Relaxed surfaces of Mg6RbBF16 (P21/m)

Miller indices refer to the conventional cell with roughly a = 6.6 Å, b = 6.0 Å, c = 15.4 Å, beta = 93.7°. A slab's termination, or an adsorbate's site, needn't be the most stable one. Unless it was free, the lattice is the bulk crystal's, which may come from another functional.

A (001) slab (2 B, 32 F, 12 Mg and 2 Rb atoms), relaxed in r2SCAN:
48
Lattice="6.0332 0 0 0 6.5669 0 0 0 29.8523" pbc="T T F"
F 4.525 1.156 8.009
F 4.525 5.436 7.975
Rb 1.508 4.473 8.441
B 4.525 0.019 8.755
F 3.355 6.547 9.596
F 5.694 6.547 9.596
F 0.029 3.316 10.377
F 2.988 3.316 10.377
F 1.508 5.316 11.492
F 1.508 1.266 11.573
Mg 1.508 3.268 11.645
Mg 4.525 3.299 11.572
Mg 3.031 0.015 11.668
Mg 6.019 0.015 11.668
F 4.525 1.304 11.68
F 4.525 5.292 11.694
F 0.006 3.295 12.948
F 3.011 3.295 12.948
F 0.022 6.561 13.631
F 2.995 6.561 13.631
Mg 1.508 0.002 14.949
F 1.508 1.981 14.923
F 4.525 1.979 14.915
Mg 0 3.283 14.926
Mg 3.017 3.283 14.926
F 1.508 4.588 14.937
F 4.525 4.586 14.929
Mg 4.525 6.565 14.904
F 3.039 0.005 16.221
F 6.011 0.005 16.221
F 3.022 3.272 16.905
F 6.028 3.272 16.905
F 1.508 1.275 18.159
Mg 4.525 3.299 18.207
F 1.508 5.263 18.172
Mg 0.014 6.552 18.184
Mg 3.002 6.552 18.184
Mg 1.508 3.268 18.28
F 4.525 5.301 18.279
F 4.525 1.251 18.361
F 3.045 3.251 19.476
F 6.005 3.251 19.476
F 0.339 0.02 20.256
F 2.678 0.02 20.256
B 1.508 6.548 21.097
Rb 4.525 2.094 21.412
F 1.508 5.411 21.843
F 1.508 1.131 21.877

A (100) slab (4 B, 64 F, 24 Mg and 4 Rb atoms), relaxed in r2SCAN with the first 40 atoms held:
96
Lattice="6.0332 0 0 0 15.3228 0 0 0 29.5353" pbc="T T F"
Mg 3.029 3.244 12.303
Mg 6.021 3.244 12.303
F 0.024 1.289 12.432
F 2.993 1.289 12.432
Mg 4.525 0.025 12.523
Mg 1.508 15.298 12.53
F 3.041 14.034 12.621
F 6.009 14.034 12.621
Mg 0.012 12.078 12.75
Mg 3.004 12.078 12.75
F 0.344 10.014 12.948
F 2.672 10.014 12.948
B 1.508 9.19 13.024
F 4.525 7.033 13.06
F 1.508 3.446 13.542
F 4.525 3.334 13.587
F 4.525 11.996 14.025
F 1.508 12.201 14.033
F 1.508 8.554 14.266
F 1.508 0.137 14.503
F 4.525 0.155 14.5
Rb 4.525 8.979 15.036
Mg 1.508 3.529 15.545
F 0.017 4.786 15.504
F 3 4.786 15.504
Mg 4.525 3.577 15.572
F 0.011 2.215 15.662
F 3.006 2.215 15.662
Mg 0 0.238 15.801
Mg 3.017 0.238 15.801
F 3.028 13.584 15.941
F 6.022 13.584 15.941
Mg 1.508 12.222 16.031
F 3.033 11.013 16.098
F 6.017 11.013 16.098
Mg 4.525 12.269 16.058
Rb 1.508 6.819 16.567
F 1.508 0.321 17.103
F 4.525 0.339 17.1
F 4.525 7.245 17.336
F 1.508 14.986 8.001
F 4.525 14.992 7.988
F 0.034 4.236 8.737
F 2.982 4.236 8.737
F 3.026 1.78 9.042
F 6.024 1.78 9.042
Mg 1.508 3.007 9.079
Mg 4.525 3.084 9.073
Mg 3.023 15.06 9.146
Mg 6.027 15.06 9.146
F 0.016 10.609 9.233
F 3.001 10.609 9.233
F 3.035 13.067 9.399
F 6.015 13.067 9.399
Mg 4.525 11.737 9.537
Mg 1.508 11.786 9.511
Rb 1.508 6.573 9.816
F 1.508 15.197 10.561
F 4.525 15.21 10.56
F 4.525 6.754 10.782
F 4.525 3.153 11.006
F 1.508 3.35 11.011
F 4.525 11.791 11.509
F 1.508 11.938 11.466
B 4.525 6.138 12.017
F 1.508 8.294 11.991
F 3.358 5.3 12.098
F 5.692 5.3 12.098
F 4.525 3.495 17.592
F 1.508 3.681 17.581
F 4.525 12.491 18.046
F 1.508 12.592 18.008
F 3.363 5.772 18.626
F 5.687 5.772 18.626
B 4.525 6.582 18.566
F 1.508 8.562 18.693
Mg 1.508 0.401 19.008
Mg 4.525 0.511 18.998
Mg 3.025 3.727 18.959
Mg 6.025 3.727 18.959
F 0.043 1.683 19.156
F 2.973 1.683 19.156
F 0.343 10.437 19.276
F 2.673 10.437 19.276
Mg 0.016 12.515 19.357
Mg 3.001 12.515 19.357
F 3.061 14.547 19.374
F 5.988 14.547 19.374
B 1.508 9.65 19.524
F 4.525 7.476 19.616
F 4.525 3.744 20.135
F 1.508 3.974 20.077
F 4.525 12.196 20.529
F 1.508 12.552 20.565
F 1.508 9.283 20.869
Rb 4.525 9.566 21.339

A (122) slab (10 B, 160 F, 60 Mg and 10 Rb atoms), relaxed in r2SCAN:
240
Lattice="14.4533 0 0 1.5102 16.3984 0 0 0 29.3697" pbc="T T F"
F 2.658 3.859 8.042
F 13.761 9.341 8.07
F 7.481 14.137 8.747
F 10.343 1.248 8.835
F 5.512 2.674 8.782
Rb 2.612 6.278 8.834
F 14.625 14.032 8.845
F 12.786 2.783 8.893
F 3.226 10.571 8.894
F 12.719 12.007 8.88
F 2.646 15.405 8.927
F 9.93 15.487 8.899
F 3.007 1.139 8.962
F 8.969 6.568 9.044
F 5.666 11.819 8.951
F 7.408 4.883 9.103
Mg 3.632 2.927 9.366
B 14.124 9.122 9.359
F 15.07 8.123 9.493
Mg 14.524 12.29 9.562
Mg 7.273 12.482 9.603
Mg 8.141 15.684 9.627
Mg 10.968 2.832 9.671
Mg 7.084 2.953 9.716
B 7.89 6.071 9.728
Mg 3.839 12.1 9.721
Mg 15.358 15.557 9.675
Mg 4.353 15.815 9.681
Mg 11.606 15.947 9.659
Mg 14.421 2.767 9.785
F 6.862 6.984 9.827
Mg 11.165 12.382 9.817
F 14.704 10.36 9.911
Rb 5.098 9.13 10.067
F 9.276 12.588 10.136
F 13.013 8.846 10.185
F 7.221 1.075 10.31
F 9.013 3.167 10.304
F 4.502 13.918 10.303
F 6.306 16.032 10.335
F 13.526 16.103 10.317
F 14.436 0.966 10.379
F 1.699 3.291 10.406
F 4.183 4.605 10.365
F 11.384 4.573 10.402
F 1.966 12.556 10.352
F 7.628 10.6 10.507
F 11.747 14.09 10.451
F 8.335 5.728 11.062
Rb 10.98 7.179 11.128
F 4.244 2.244 11.342
F 9.669 0.191 11.439
F 13.914 3.744 11.39
F 4.523 11.568 11.449
F 6.959 13.092 11.39
F 8.791 15.119 11.406
F 2.408 0.039 11.484
F 11.534 2.232 11.45
F 6.682 3.629 11.466
F 11.652 11.641 11.464
F 14.146 12.777 11.457
F 1.436 15.051 11.474
F 3.073 7.644 11.607
F 9.17 9.291 11.567
F 1.494 5.983 11.662
B 8.14 10.162 11.778
Mg 4.252 0.456 12.115
Mg 7.843 0.492 12.137
Mg 4.819 4.023 12.091
Mg 8.496 3.978 12.115
Mg 12.093 4.028 12.148
Mg 8.752 13.315 12.124
Mg 0.62 0.364 12.207
Mg 11.501 0.398 12.174
Mg 1.271 3.954 12.192
Mg 1.521 13.231 12.164
Mg 5.124 13.258 12.2
B 1.99 7.142 12.328
Mg 12.356 13.284 12.268
F 0.998 8.067 12.483
F 7.093 9.601 12.493
F 8.616 11.308 12.496
Rb 13.58 10.048 12.753
F 13.289 0.742 12.93
F 6.06 0.771 12.895
F 1.218 2.118 12.916
F 8.515 2.186 12.916
F 10.258 4.457 12.862
F 12.671 5.725 12.878
F 3.312 13.637 12.902
F 5.77 15.029 12.933
F 13.019 14.991 12.943
F 3.044 4.204 12.971
F 5.431 5.684 12.952
F 10.515 13.566 12.952
F 1.687 11.478 13.233
F 2.472 6.758 13.626
F 10.922 1.148 13.928
F 3.686 1.166 13.917
F 5.482 3.309 13.932
F 12.701 3.336 13.917
F 0.709 4.698 13.94
F 7.973 4.8 13.853
F 13.006 12.586 13.936
F 5.797 12.655 13.922
F 8.227 13.881 13.937
F 15.432 13.989 13.923
F 9.981 16.183 13.883
Rb 5.003 8.229 13.955
F 2.748 16.152 13.987
F 11.497 8.711 14.109
F 9.896 7.077 14.162
F 3.114 10.192 14.48
Mg 6.144 5.036 14.644
Mg 13.329 5.146 14.608
B 2.124 11.134 14.561
Mg 1.891 1.491 14.686
Mg 5.502 1.491 14.685
Mg 9.113 1.491 14.684
Mg 12.729 1.491 14.685
Mg 2.523 4.985 14.688
Mg 9.739 5.061 14.686
Mg 2.776 14.32 14.683
Mg 6.37 14.344 14.726
Mg 9.991 14.396 14.682
B 10.39 8.246 14.809
Mg 13.639 14.234 14.762
F 9.4 9.188 14.89
F 2.619 12.303 15.207
F 1.017 10.669 15.26
F 14.535 1.833 15.442
F 9.766 3.228 15.383
F 11.536 5.391 15.447
F 4.288 5.499 15.433
F 6.718 6.725 15.448
F 13.962 6.794 15.434
Rb 7.512 11.151 15.414
F 11.806 14.682 15.43
F 7.033 16.071 15.438
F 7.319 1.816 15.452
F 2.534 3.197 15.486
F 4.542 14.58 15.516
F 14.267 16.044 15.452
F 10.042 12.622 15.743
F 10.828 7.903 16.137
F 12.168 2.24 16.44
F 6.744 4.351 16.437
F 13.949 4.389 16.427
F 1.999 5.814 16.417
F 7.083 13.696 16.417
F 9.47 15.176 16.399
F 2.489 0.796 16.454
F 9.786 0.864 16.453
F 4.944 2.211 16.475
F 9.203 5.743 16.468
F 14.296 13.655 16.492
F 2.256 14.923 16.507
Rb 13.388 9.332 16.617
F 3.899 8.072 16.874
F 5.421 9.779 16.877
F 11.517 11.313 16.886
B 10.524 12.238 17.042
Mg 14.611 6.096 17.102
Mg 3.162 2.489 17.233
Mg 10.384 2.618 17.163
Mg 13.956 2.583 17.196
Mg 3.762 6.065 17.245
Mg 7.39 6.122 17.17
Mg 10.994 6.149 17.206
Mg 11.243 15.427 17.178
Mg 14.875 15.352 17.222
Mg 6.752 2.526 17.255
Mg 4.018 15.402 17.255
Mg 7.696 15.357 17.279
B 4.375 9.218 17.592
F 11.02 13.397 17.708
F 3.344 10.089 17.803
F 9.442 11.736 17.762
F 13.923 0.75 17.919
F 1.335 2.791 17.931
F 8.596 2.943 17.886
F 11.078 4.329 17.895
F 12.822 6.603 17.913
F 0.862 7.739 17.905
F 7.992 7.812 17.921
F 5.833 15.751 17.904
F 6.76 0.738 18.028
F 3.723 4.261 17.964
F 5.555 6.288 17.98
F 13.053 15.636 17.98
Rb 1.534 12.201 18.242
F 4.179 13.652 18.307
F 0.768 5.29 18.919
F 4.887 8.78 18.862
F 11.021 2.016 18.99
F 6.208 3.348 19.034
F 10.548 6.824 19.017
F 8.332 14.775 19.005
F 15.584 14.808 18.967
F 10.816 16.089 18.964
F 3.783 1.907 19.059
F 13.442 3.277 19.053
F 8.012 5.462 19.066
F 3.502 16.213 19.066
F 3.239 6.792 19.233
F 13.955 10.534 19.185
Rb 7.416 10.25 19.303
F 12.264 9.02 19.459
F 5.653 12.396 19.543
Mg 11.036 0.215 19.585
Mg 1.35 6.998 19.553
Mg 8.675 7.28 19.649
B 4.624 13.309 19.642
Mg 3.92 0.029 19.654
Mg 0.036 0.15 19.699
Mg 0.908 3.433 19.71
Mg 8.162 3.565 19.688
Mg 4.373 3.696 19.743
Mg 11.61 3.823 19.695
Mg 5.241 6.898 19.767
Mg 12.444 7.09 19.808
F 11.897 11.257 19.877
Mg 7.372 0.054 20.004
B 12.843 10.258 20.011
F 3.545 12.812 20.326
F 5.107 14.497 20.267
F 7.997 1.842 20.408
F 9.868 3.975 20.443
F 6.849 7.561 20.419
F 12.672 0.198 20.476
F 0.661 1.734 20.535
F 2.584 3.893 20.47
F 12.343 5.348 20.525
F 14.248 7.373 20.49
F 9.289 8.809 20.475
Rb 9.902 13.102 20.536
F 5.492 0.308 20.588
F 5.034 5.243 20.623
F 13.207 10.039 21.3
F 9.856 15.521 21.328

A (12-1) slab (8 B, 128 F, 48 Mg and 8 Rb atoms), relaxed in r2SCAN:
192
Lattice="14.4533 0 0 4.9592 15.4514 0 0 0 30.0077" pbc="T T F"
F 12.866 6.564 8.511
F 2.724 4.45 8.834
F 12.404 2.698 9.26
F 5.459 3.452 9.281
F 11.37 5.068 9.381
B 12.555 5.827 9.611
F 14.506 1.099 9.689
F 7.297 1.293 9.719
F 13.664 4.916 9.894
Mg 14.141 2.901 10.042
Mg 3.671 3.395 9.998
Mg 7.074 3.127 10.131
F 7.409 15.302 10.148
F 14.637 15.238 10.176
Mg 10.929 3.235 10.289
F 7.443 5.151 10.595
Rb 16.292 6.135 10.608
Rb 10.669 8.887 10.643
F 16.718 13.246 10.622
F 9.465 13.454 10.587
F 9.031 3.096 10.729
F 12.376 6.628 10.731
F 1.556 3.204 10.834
F 8.062 11.009 10.779
F 11.64 11.633 10.931
Mg 5.665 15.306 10.922
Mg 12.876 15.431 10.926
F 4.756 11.634 11.041
Mg 16.338 15.1 11.017
Mg 9.118 15.27 10.958
F 4.211 1.799 11.094
F 9.056 6.607 11.347
F 11.344 1.621 11.414
F 4.097 4.36 11.607
B 7.953 5.854 11.717
Mg 6.549 11.822 11.728
Mg 9.711 11.943 11.714
F 18.254 15.116 11.721
F 11.043 15.291 11.702
F 11.421 4.18 11.84
F 13.523 9.76 11.798
Mg 17.402 11.903 11.773
Mg 13.269 11.85 11.88
F 6.675 2.93 12.016
F 13.806 2.862 11.982
F 6.215 13.742 12.027
F 13.356 13.796 12.028
F 14.964 8.016 12.102
F 6.965 6.632 12.272
F 15.238 11.745 12.435
F 1.258 0.849 12.498
F 8.57 0.924 12.522
Mg 1.187 2.796 12.729
F 8.401 4.893 12.7
B 14.024 8.792 12.732
Mg 8.478 2.853 12.807
Mg 4.806 2.958 12.765
F 8.66 14.953 12.826
F 10.308 10.42 12.861
F 17.701 10.361 12.928
F 8.117 12.069 12.927
F 15.893 14.831 12.902
Mg 12.066 2.752 12.955
F 12.958 8.052 13.219
F 15.84 4.82 13.3
F 10.611 12.953 13.268
F 17.853 12.883 13.392
F 3.004 2.685 13.506
Rb 5.023 8.228 13.5
F 5.826 11.221 13.591
Mg 6.858 14.787 13.634
Mg 10.475 14.891 13.608
F 12.937 11.55 13.731
Mg 14.06 14.826 13.653
Mg 17.742 14.833 13.669
F 10.203 2.851 13.755
Rb 11.039 6.007 13.753
F 14.633 9.466 13.833
F 12.708 1.286 14.049
F 5.417 1.406 13.958
F 2.979 6.267 14.109
F 5.412 3.949 14.351
F 12.72 3.862 14.405
Mg 11.042 11.357 14.413
Mg 14.816 11.439 14.385
B 1.888 5.479 14.468
Mg 3.949 11.322 14.51
F 5.069 14.735 14.5
F 12.271 14.815 14.457
F 15.135 2.498 14.613
F 7.655 9.339 14.607
Mg 7.506 11.461 14.636
F 7.895 2.639 14.704
F 14.706 13.353 14.813
F 7.354 13.384 14.935
F 15.341 6.228 15.034
F 9.108 7.607 14.973
F 2.642 0.451 15.073
F 9.744 0.481 15.195
F 16.554 11.196 15.304
Mg 2.491 2.374 15.372
F 2.341 4.495 15.401
F 9.314 11.336 15.395
Mg 6.047 2.513 15.497
B 8.108 8.356 15.54
F 9.886 14.551 15.507
Mg 9.633 2.396 15.622
Mg 13.407 2.478 15.594
F 11.73 9.973 15.603
F 17.137 14.472 15.551
F 4.584 9.886 15.657
F 7.017 7.568 15.898
F 4.579 12.429 16.049
F 11.742 12.549 15.959
F 9.816 4.369 16.175
F 11.512 2.285 16.277
Rb 13.41 7.828 16.255
F 14.246 10.984 16.253
Mg 11.667 14.454 16.339
F 4.17 2.614 16.417
Mg 18.934 14.395 16.4
Mg 8.097 14.499 16.373
Mg 15.348 14.46 16.355
Rb 4.973 5.607 16.508
F 6.992 11.15 16.502
F 6.597 0.952 16.616
F 13.839 0.881 16.74
F 8.61 9.015 16.708
F 11.491 5.783 16.789
F 1.879 1.766 17.081
F 14.141 3.415 17.146
F 6.748 3.473 17.08
Mg 12.383 11.083 17.052
F 13.516 14.455 17.106
Mg 5.19 10.877 17.243
Mg 15.972 10.982 17.2
F 6.295 14.334 17.181
B 10.425 5.042 17.276
F 16.048 8.942 17.308
Mg 8.809 11.039 17.279
F 15.879 12.911 17.486
F 8.738 12.985 17.51
F 9.212 2.09 17.573
F 3.031 7.203 17.735
F 9.485 5.819 17.906
F 11.094 0.039 17.98
F 3.781 0.092 17.98
F 17.775 10.905 17.991
F 10.643 10.973 18.026
Mg 11.181 1.985 18.127
Mg 7.047 1.932 18.235
F 10.926 4.075 18.209
F 13.029 9.655 18.168
Mg 14.738 1.891 18.293
Mg 3.447 2.012 18.279
B 16.497 7.981 18.29
F 18.366 13.995 18.305
F 11.155 14.17 18.286
F 5.899 9.475 18.401
F 13.105 12.214 18.593
F 15.393 7.228 18.661
F 5.785 12.035 18.914
F 5.24 2.201 18.967
Mg 5.837 14.017 19.05
Mg 13.071 14.186 18.99
F 12.809 2.201 19.076
Mg 16.532 13.856 19.082
Mg 9.291 13.98 19.086
F 1.934 2.826 19.229
F 8.44 10.631 19.174
F 12.073 7.206 19.277
F 15.419 10.738 19.279
F 0.531 0.381 19.421
F 7.731 0.589 19.385
Rb 13.78 4.948 19.364
Rb 8.157 7.7 19.399
F 17.007 8.684 19.412
Mg 13.521 10.6 19.719
F 14.771 14.048 19.831
Mg 17.375 10.708 19.876
F 7.547 13.984 19.86
Mg 6.325 10.439 20.01
Mg 10.308 10.933 19.966
F 10.785 8.919 20.113
F 17.152 12.541 20.288
F 9.943 12.736 20.318
B 11.894 8.008 20.397
F 13.079 8.767 20.627
F 4.537 10.383 20.727
F 12.046 11.137 20.747
F 7.272 9.384 21.173
F 11.583 7.271 21.496

A (21-2) slab (8 B, 128 F, 48 Mg and 8 Rb atoms), relaxed in r2SCAN with the first 79 atoms held:
192
Lattice="13.7376 0 0 2.6088 16.0167 0 0 0 28.7007" pbc="T T F"
Rb 5.441 8.258 12.051
F 6.463 14.117 12.181
F 15.278 15.42 12.19
Mg 4.463 1.486 12.293
F 5.063 5.11 12.312
F 10.016 3.615 12.373
F 12.87 10.281 12.495
F 8.061 1.606 12.569
F 3.161 2.957 12.578
F 14.547 7.199 12.629
F 2.41 8.832 12.648
Mg 8.392 14.213 12.587
Mg 8.677 5.132 12.65
Mg 10.008 1.726 12.974
F 12.299 5.251 12.974
F 7.328 6.5 12.966
F 15.297 12.969 12.983
F 10.326 14.219 12.975
F 6.478 10.638 13.301
F 8.078 12.27 13.319
Mg 13.948 14.337 13.299
F 3.117 0.496 13.371
F 11.955 1.847 13.38
Mg 14.233 5.256 13.362
F 9.755 9.188 13.454
F 3.824 14.36 13.637
F 12.609 15.855 13.576
Mg 1.815 1.966 13.656
F 7.347 4.049 13.759
F 2.425 5.352 13.768
F 5.41 2.02 13.949
Rb 3.446 11.211 13.898
F 14.207 3.395 13.976
Mg 5.764 14.641 13.952
Mg 6.042 5.528 14.065
B 7.048 11.643 14.084
F 4.707 6.927 14.327
F 11.292 7.729 14.32
F 7.694 14.77 14.347
Mg 7.358 2.158 14.35
F 9.632 5.563 14.354
F 6.033 12.603 14.381
F 12.618 13.406 14.374
B 10.278 8.69 14.616
Mg 11.283 14.804 14.635
F 0.51 0.921 14.725
Mg 11.561 5.691 14.749
F 9.307 2.296 14.752
Rb 13.879 9.121 14.803
F 7.37 0.266 14.942
F 14.901 14.98 14.933
Mg 12.902 2.35 15.044
F 4.717 4.478 15.125
F 13.502 5.973 15.064
F 7.571 11.145 15.247
F 2.761 2.469 15.321
F 11.599 3.82 15.329
Mg 3.093 15.076 15.339
Mg 3.378 5.995 15.402
F 9.248 8.062 15.381
F 10.848 9.695 15.399
Mg 4.709 2.589 15.726
F 7 6.114 15.726
F 2.029 7.363 15.718
F 9.997 13.832 15.734
F 5.027 15.082 15.727
F 11.556 1.359 16.123
F 6.656 2.71 16.132
Mg 8.933 6.119 16.113
F 14.916 11.501 16.053
F 2.779 13.134 16.071
Mg 8.648 15.2 16.05
F 4.456 10.051 16.205
F 4.701 0.701 16.328
Mg 10.253 2.829 16.408
F 12.262 15.223 16.389
F 2.047 4.912 16.511
F 10.863 6.215 16.52
Rb 11.885 12.074 16.65
F 6.886 7.433 7.932
F 6.647 3.837 8.863
F 8.364 5.98 8.91
F 13.396 15.18 8.954
B 7.341 6.981 9.12
Mg 8.442 3.972 9.425
F 1.397 2.674 9.451
Rb 10.989 7.456 9.469
F 11.699 13.187 9.468
F 8.468 1.933 9.648
F 10.302 4.069 9.594
Mg 9.761 0.445 9.756
F 13.429 0.705 9.917
F 6.292 6.397 9.894
F 7.925 8.007 9.886
F 6.499 12.183 9.879
Mg 13.564 13.452 9.857
F 12.719 5.374 10.007
Mg 14.019 3.978 10.126
F 3.844 4.555 10.212
F 15.403 13.404 10.157
Mg 1.584 0.904 10.281
Mg 5.723 4.406 10.48
F 10.818 15.623 10.521
F 11.688 9.885 10.56
F 13.33 11.494 10.618
F 4.205 14.884 10.6
F 3.435 0.927 10.703
F 15.034 8.327 10.701
Mg 5.452 13.392 10.723
Rb 8.581 10.765 10.789
Mg 7.118 1.161 10.975
F 9.066 13.42 10.968
F 5.75 2.497 11.126
F 12.604 3.104 11.075
F 7.676 4.403 11.122
F 10.704 1.159 11.205
Mg 11.31 4.589 11.24
Mg 10.963 13.701 11.164
B 12.328 10.837 11.363
F 10.033 6.023 11.529
Mg 12.692 1.224 11.606
F 1.214 4.704 11.597
F 2.849 6.879 11.559
F 4.06 12.491 11.601
F 12.897 14.096 11.587
Mg 2.706 13.892 11.702
B 1.827 7.84 11.849
F 11.32 11.783 11.753
F 5.819 0.06 11.919
F 0.877 1.465 12.038
Mg 3.167 4.839 11.981
F 13.813 2.927 16.68
F 8.918 4.267 16.719
Mg 14.172 15.483 16.666
B 15.494 12.497 16.849
Mg 14.617 6.459 16.973
F 6.018 8.573 16.972
Mg 2.001 3.038 17.092
F 4.366 6.304 17.095
F 14.453 13.468 17.12
F 16.089 15.596 17.118
F 13.212 7.836 17.167
F 7.314 14.278 17.155
B 4.996 9.528 17.354
F 8.977 1.792 17.501
F 3.976 3.114 17.487
Mg 6.267 6.621 17.493
Mg 6.016 15.711 17.456
Rb 8.51 10.008 17.62
F 9.605 15.93 17.577
F 2.039 1.123 17.692
F 8.255 6.875 17.814
Mg 7.671 3.241 17.892
F 13.195 5.436 17.942
F 11.252 3.355 18.014
F 2.262 12.027 18.008
F 6.38 4.722 18.069
Mg 11.861 6.823 18.056
F 4.013 8.879 18.118
F 5.638 10.51 18.113
Mg 11.498 15.95 18.125
F 1.9 6.967 18.538
F 10.673 8.256 18.477
F 13.461 15.886 18.519
Mg 13.265 3.579 18.568
F 4.691 14.787 18.608
Mg 0.703 0.088 18.719
F 1.416 3.547 18.831
F 9.543 12.364 18.812
F 11.13 14.007 18.771
Mg 4.901 3.855 18.93
Mg 3.731 6.886 18.864
F 13.213 1.64 18.962
F 4.41 0.165 19.129
F 6.172 2.374 19.071
F 5.614 7.108 19.214
Mg 6.258 0.388 19.289
F 8.692 3.85 19.425
F 10.557 5.888 19.43
Mg 9.277 7.333 19.392
Rb 6.425 12.896 19.377
B 10.098 13.403 19.576
F 3.898 5.156 19.736
F 8.086 0.486 19.789
Mg 10.557 3.813 19.779
F 9.056 14.368 19.796
Mg 11.842 0.731 19.927
F 8.36 8.716 20.076
F 15.864 15.511 20.149
F 12.392 4.061 20.214
F 10.679 2.02 20.544
F 10.605 12.974 20.749

A (112) slab (6 B, 96 F, 36 Mg and 6 Rb atoms), relaxed in r2SCAN with the first 56 atoms held:
144
Lattice="8.9176 0 0 -1.5711 18.067 0 0 0 27.4215" pbc="T T F"
F 1.944 3.038 11.632
F 3.978 7.145 11.589
F 2.826 16.999 11.708
Mg -0.017 2.75 11.762
F 5.242 13.074 11.856
Mg 0.847 16.882 11.906
F 6.941 2.624 11.955
Mg 3.282 12.947 12.049
F -1.133 16.765 12.103
F -0.714 8.552 12.223
F 1.321 12.659 12.179
F 4.423 3.86 12.449
F 5.29 17.966 12.611
Mg 3.451 2.193 12.737
F -1.184 14.024 12.723
Mg 4.284 16.269 12.831
Mg 6.712 12.269 12.946
F 2.423 0.497 12.954
F 0.965 9.886 13.018
F -0.207 4.356 13.102
F 3.248 14.595 13.11
B 0.165 8.734 13.292
F 5.696 10.639 13.262
F -0.08 1.673 13.415
F 0.97 7.643 13.478
Mg 6.877 1.575 13.626
F 0.787 15.829 13.598
Rb 2.525 5.361 13.728
F 3.174 11.805 13.653
Rb 5.576 7.967 13.842
Mg -1.194 15.697 13.785
F 4.927 1.523 13.917
Mg 1.224 11.752 13.944
F 5.743 15.566 13.972
F 7.13 5.684 14.091
F -0.737 11.655 14.154
F 2.405 2.689 14.307
B 7.935 4.593 14.278
F -0.61 8.972 14.468
F 3.282 16.8 14.46
Mg 1.388 1.058 14.623
F 7.136 3.442 14.552
F 5.678 12.83 14.616
Mg 2.245 15.125 14.738
Mg 4.649 11.134 14.833
F -1.204 17.371 14.846
F 1.239 13.429 14.959
F 3.677 9.467 15.121
F -0.104 4.776 15.347
F 6.78 0.669 15.391
Mg 4.819 0.381 15.52
F -1.255 14.629 15.466
F 1.16 10.704 15.614
F 2.859 0.254 15.713
Mg 5.683 14.512 15.664
Mg -0.8 10.577 15.807
F 8.406 1.044 7.868
F 0.31 15.199 8.009
F 4.812 0.961 8.247
F 7.83 6.196 8.321
Mg 6.634 1.259 8.42
F 5.638 14.948 8.372
F 3.23 10.967 8.53
Mg 7.469 15.283 8.573
F 1.828 2.388 8.804
F 2.747 16.336 9.006
Mg 0.989 0.732 9.086
F 6.684 3.019 9.146
F 4.969 12.284 9.242
Mg 7.618 4.694 9.285
F 3.687 7.001 9.326
Mg 1.764 14.76 9.263
F 7.421 17.012 9.358
B 4.17 11.142 9.514
F 0.882 13.039 9.527
F 4.087 3.999 9.623
F 4.993 10.048 9.658
F 6.484 0.077 9.911
Mg 2.257 3.867 9.909
Rb 6.346 7.769 9.934
Mg 2.876 18.028 9.909
Rb 0.816 10.34 9.998
F 7.259 14.094 10.044
Mg 5.258 14.111 10.109
F 0.216 4.016 10.182
F 0.872 17.991 10.158
F 3.293 14.025 10.351
B 3.04 7.016 10.538
F 2.098 8.022 10.616
F -0.057 1.142 10.684
F 6.481 5.097 10.713
F 2.333 5.755 10.714
F 3.468 11.352 10.762
Mg 5.426 3.456 10.873
F 0.741 15.219 10.882
Mg 6.346 17.46 11.013
F 4.458 1.657 11.054
Mg -0.171 13.44 11.127
F 5.33 15.774 11.195
F 7.795 11.775 11.399
F 3.715 14.454 15.83
F 4.333 6.285 15.944
F 6.155 10.424 15.976
F 0.313 1.525 16.19
F 1.196 15.616 16.377
Mg 6.691 17.936 16.447
F 3.647 11.718 16.514
Mg 0.241 13.895 16.603
F 5.782 16.149 16.707
F 4.645 1.957 16.813
F 1.66 8.205 16.841
Mg 2.663 9.913 16.761
F -0.808 12.219 16.842
F 5.938 7.622 16.921
F 6.143 5.348 16.988
B 5.211 6.367 17.04
F 3.227 17.327 17.229
F 7.915 9.374 17.4
F 5.523 13.417 17.355
Mg 3.469 13.442 17.481
F -0.751 17.231 17.524
Mg 1.254 17.284 17.455
Rb 7.306 2.978 17.588
Rb 1.832 5.647 17.699
Mg 5.932 9.488 17.685
F 1.63 13.299 17.735
F 3.075 3.263 17.852
F 4.113 9.399 17.938
B 3.914 2.19 18.041
F 7.204 0.25 18.054
F 4.513 6.364 18.224
F 3.13 1.036 18.325
Mg 0.571 8.73 18.297
F 1.519 10.324 18.34
Mg 6.95 12.634 18.266
Mg 4.751 16.591 18.322
F -0.919 14.253 18.377
F 3.82 14.959 18.609
F 6.359 10.992 18.86
F 4.832 2.401 19.037
Mg -0.932 16.067 19.021
F 0.286 7.216 19.246
F 0.889 16.446 19.197
F 6.218 16.147 19.565
